Relaxed structures from a DFT study of a free-standing 0.87 nm diameter [0001] nanowire of TaN (P-6m2); 16 atoms per repeat

They can include metastable forms, forms that only their symmetry keeps from distorting, and reference structures, such as a clean host or a free molecule. Many lattices were held, and may come from another functional.

A wire (8 N and 8 Ta atoms), relaxed in PBEsol:
16
Lattice="2.8862 0 0 0 19.5 0 0 -9.75 16.8875" pbc="T F F"
N 1.443 4.875 4.467
Ta 0 3.513 5.136
Ta 0 6.237 5.136
N 1.443 3.394 6.773
N 1.443 6.356 6.773
Ta 0 4.875 7.644
Ta 0 2.049 7.679
Ta 0 7.701 7.679
N 1.443 2.095 9.148
N 1.443 7.655 9.148
N 1.443 4.875 9.312
Ta 0 3.366 10.15
Ta 0 6.384 10.15
N 1.443 3.548 11.734
N 1.443 6.202 11.734
Ta 0 4.875 12.439

A wire (8 N and 8 Ta atoms, spin-polarized), relaxed in r2SCAN:
16
Lattice="2.8862 0 0 0 19.5 0 0 -9.75 16.8875" pbc="T F F"
N 1.443 4.875 4.426
Ta 0 3.504 5.115
Ta 0 6.247 5.115
N 1.443 3.384 6.757
N 1.443 6.366 6.758
Ta 0 4.875 7.633
Ta 0 2.02 7.678
Ta 0 7.73 7.678
N 1.443 2.08 9.177
N 1.443 7.67 9.177
N 1.443 4.875 9.31
Ta 0 3.36 10.153
Ta 0 6.39 10.153
N 1.443 3.534 11.755
N 1.443 6.216 11.755
Ta 0 4.875 12.461
